Relaxed surfaces of CaIn2O4 (Pnma)

Miller indices refer to the conventional cell with roughly a = 9.7 Å, b = 3.2 Å, c = 11.3 Å. A slab's termination, or an adsorbate's site, needn't be the most stable one. Unless it was free, the lattice is the bulk crystal's, which may come from another functional.

A (001) slab (4 Ca, 8 In and 16 O atoms), relaxed in r2SCAN with the first 12 atoms held:
28
Lattice="3.2196 0 0 0 9.6591 0 0 0 25.6013" pbc="T T F"
O 0.805 0.845 10.816
In 0.805 5.637 11.167
In 2.415 8.991 11.253
Ca 2.415 2.467 11.694
O 0.805 7.664 11.979
O 2.415 5.082 12.43
O 2.415 0.252 13.171
O 0.805 2.835 13.622
Ca 2.415 7.297 13.908
In 2.415 4.161 14.348
In 0.805 0.808 14.434
O 0.805 5.674 14.785
O 0.805 5.093 7.679
O 2.415 2.064 8.102
Ca 0.805 7.158 8.467
In 2.415 4.146 8.611
In 0.805 0.916 8.71
O 2.415 8.966 8.856
O 2.415 6.276 9.819
O 0.805 3.664 10.236
O 0.805 8.493 15.365
O 2.415 1.446 15.782
O 2.415 4.137 16.745
In 0.805 5.745 16.891
In 2.415 8.975 16.99
Ca 0.805 2.329 17.134
O 2.415 6.894 17.499
O 0.805 0.263 17.923

A (100) slab (16 Ca, 32 In and 64 O atoms), relaxed in r2SCAN:
112
Lattice="6.4391 0 0 0 11.322 0 0 0 34.443" pbc="T T F"
Ca 4.006 6.695 7.723
Ca 5.705 1.907 7.909
O 4.116 4.202 7.925
O 0.671 3.657 8.035
O 0.704 0.181 8.603
O 3.953 8.85 8.638
O 4.108 0.315 8.714
In 2.424 10.268 9.028
In 2.379 4.146 9.119
O 2.501 6.358 9.218
O 5.551 6.567 9.232
In 5.589 10.079 9.16
In 5.669 4.425 9.376
O 0.851 8.962 9.684
O 5.641 2.385 10.193
O 2.4 2.474 10.417
In 0.846 6.978 10.417
In 0.812 1.149 10.753
In 4.014 1.183 10.773
In 4.016 6.782 10.772
O 4.095 4.701 10.926
O 0.794 4.859 10.852
O 2.445 10.962 11.094
O 5.595 10.935 11.157
O 2.448 7.725 11.902
O 5.596 7.753 11.908
Ca 2.411 3.948 12.349
Ca 0.808 9.559 12.286
Ca 5.658 3.94 12.477
Ca 4.026 9.618 12.468
O 0.787 1.948 12.797
O 4.038 1.963 12.819
O 0.807 5.394 13.606
O 4.024 5.417 13.585
In 2.411 6.876 13.976
In 5.637 6.893 13.966
O 2.414 10.508 13.956
O 5.631 10.489 13.976
In 2.412 1.317 14.138
In 5.633 1.293 14.148
O 0.811 8.161 14.485
O 4.018 8.163 14.531
O 5.633 3.233 15.041
O 2.416 3.222 15.079
In 0.807 10.06 15.453
In 4.022 10.069 15.51
In 0.804 4.496 15.611
In 4.025 4.499 15.604
O 0.804 0.867 15.66
O 4.024 0.869 15.667
O 2.415 5.996 16.017
O 5.634 6.004 16.006
O 2.404 9.339 16.802
O 5.644 9.333 16.801
Ca 0.803 7.409 17.171
Ca 4.026 7.404 17.172
Ca 2.413 1.743 17.271
Ca 5.636 1.748 17.272
O 0.795 3.672 17.642
O 4.035 3.678 17.641
O 0.805 0.343 18.437
O 4.024 0.335 18.426
O 2.415 6.53 18.776
O 5.635 6.528 18.783
In 2.414 10.16 18.839
In 5.635 10.157 18.832
In 2.417 4.408 18.933
In 5.632 4.399 18.99
O 0.806 8.894 19.402
O 4.023 8.883 19.364
O 2.421 2.502 19.912
O 5.628 2.5 19.958
In 0.806 6.954 20.295
In 4.027 6.978 20.305
In 0.802 1.232 20.477
In 4.028 1.215 20.467
O 0.808 4.828 20.467
O 4.025 4.847 20.487
O 5.632 11.055 20.837
O 2.415 11.078 20.858
O 2.401 7.624 21.624
O 5.652 7.609 21.646
Ca 2.413 3.957 21.975
Ca 0.781 9.601 21.966
Ca 4.028 9.609 22.094
Ca 5.631 3.898 22.157
O 0.843 2.092 22.535
O 3.991 2.064 22.541
O 0.844 5.274 23.286
O 3.994 5.301 23.349
O 2.344 10.362 23.517
O 5.645 10.52 23.591
In 2.423 1.121 23.671
In 2.425 6.844 23.669
In 5.627 6.81 23.69
In 5.593 1.317 24.026
O 4.039 8.135 24.026
O 0.798 8.046 24.25
O 5.588 3.301 24.759
In 0.77 10.086 25.067
O 3.938 0.697 25.225
O 0.888 0.906 25.211
In 0.85 4.418 25.283
In 4.06 9.807 25.324
In 4.015 4.607 25.415
O 2.331 5.976 25.729
O 2.486 3.189 25.805
O 5.735 5.842 25.84
O 5.768 9.318 26.408
Ca 0.734 7.568 26.534
O 2.323 9.863 26.518
Ca 2.433 1.034 26.72

A (201) slab (12 Ca, 24 In and 48 O atoms), relaxed in r2SCAN:
84
Lattice="3.2196 0 0 0 24.6182 0 0 0 29.8131" pbc="T T F"
O 2.415 23.528 7.797
In 0.805 22.399 8.57
O 0.805 9.465 8.675
O 0.805 5.581 8.958
Ca 2.415 0.729 9.064
O 0.805 2.697 9.176
In 2.415 4.215 9.219
In 0.805 7.664 9.414
O 2.415 21.173 9.43
Ca 2.415 10.933 9.53
O 2.415 16.002 9.453
O 0.805 12.738 9.551
O 0.805 23.962 10.168
In 2.415 13.999 10.26
In 0.805 16.848 10.509
O 2.415 7.313 10.835
Ca 0.805 20.207 11.004
O 2.415 18.251 11.292
O 2.415 4.129 11.354
O 2.415 1.264 11.505
O 0.805 10.121 11.453
O 0.805 15.055 11.614
In 2.415 23.672 11.606
In 0.805 2.574 11.65
Ca 0.805 5.878 12.043
O 2.415 12.827 12.106
O 2.415 21.659 12.227
In 2.415 9.008 12.383
In 0.805 11.829 12.911
O 0.805 23.903 13.136
Ca 2.415 14.945 13.311
O 0.805 7.956 13.354
O 0.805 19.647 13.527
In 2.415 18.265 13.628
O 0.805 2.621 13.817
O 2.415 5.623 13.794
In 0.805 21.773 13.783
O 2.415 10.537 13.921
O 0.805 16.757 13.916
Ca 2.415 0.601 14.342
O 0.805 13.313 14.578
In 2.415 3.755 14.792
In 0.805 6.659 15.021
O 2.415 21.719 15.235
Ca 0.805 9.813 15.471
O 2.415 18.275 15.897
O 0.805 24.495 15.892
O 0.805 4.791 16.019
O 2.415 7.793 15.996
In 2.415 13.259 16.03
In 0.805 16.767 16.185
O 2.415 15.385 16.286
O 2.415 2.458 16.459
Ca 0.805 20.087 16.502
O 2.415 11.129 16.678
In 2.415 23.204 16.902
In 0.805 1.406 17.43
O 0.805 13.373 17.586
O 0.805 22.205 17.707
Ca 2.415 4.536 17.77
In 2.415 7.84 18.163
In 0.805 11.361 18.207
O 2.415 19.978 18.199
O 0.805 9.15 18.309
O 2.415 0.293 18.36
O 0.805 6.285 18.46
O 0.805 16.781 18.522
Ca 2.415 14.825 18.809
O 0.805 3.101 18.978
In 2.415 18.184 19.304
O 2.415 11.07 19.645
In 0.805 21.033 19.553
O 2.415 22.294 20.262
Ca 0.805 24.099 20.284
In 2.415 2.75 20.399
O 0.805 13.859 20.384
O 0.805 19.031 20.36
In 0.805 6.199 20.594
O 2.415 7.717 20.637
Ca 0.805 9.685 20.749
O 2.415 4.833 20.855
O 2.415 0.949 21.138
In 2.415 12.633 21.243
O 0.805 11.504 22.016

A (101) slab (8 Ca, 16 In and 32 O atoms), relaxed in r2SCAN:
56
Lattice="3.2196 0 0 0 14.8825 0 0 0 30.1437" pbc="T T F"
O 0.805 1.124 7.669
O 0.805 12.665 7.874
In 2.415 2.485 8.137
Ca 2.415 14.244 8.26
O 0.805 3.866 8.704
In 0.805 11.175 9.132
O 0.805 9.083 9.266
In 2.415 7.886 9.972
O 2.415 2.049 10.205
O 0.805 14.187 10.337
Ca 2.415 4.431 10.392
O 0.805 6.481 10.462
O 2.415 11.317 10.575
In 0.805 1.331 11.29
In 2.415 13.393 11.575
O 2.415 8.453 12.033
Ca 0.805 10.299 12.191
O 0.805 3.329 12.266
O 2.415 0.448 12.612
In 0.805 7.007 12.714
O 0.805 12.683 12.775
O 2.415 5.751 13.144
In 2.415 3.647 13.677
O 2.415 10.643 13.896
Ca 0.805 0.267 14.39
O 0.805 7.771 14.788
In 0.805 12.006 14.769
O 2.415 1.943 15.018
O 0.805 4.326 15.125
In 2.415 9.145 15.374
O 2.415 13.381 15.355
Ca 2.415 6.002 15.754
O 0.805 10.509 16.248
In 0.805 2.622 16.467
O 0.805 0.518 17
O 2.415 8.468 17.369
In 2.415 14.145 17.43
O 0.805 5.821 17.532
O 2.415 2.94 17.878
Ca 2.415 10.853 17.953
O 0.805 12.698 18.11
In 0.805 7.758 18.568
In 2.415 4.938 18.854
O 0.805 9.835 19.568
O 2.415 14.67 19.681
Ca 0.805 1.838 19.752
O 2.415 6.964 19.807
O 0.805 4.221 19.939
In 0.805 13.265 20.172
O 2.415 12.069 20.877
In 2.415 9.977 21.012
O 2.415 2.403 21.439
Ca 0.805 6.907 21.883
In 0.805 3.784 22.007
O 2.415 8.487 22.269
O 2.415 5.145 22.475
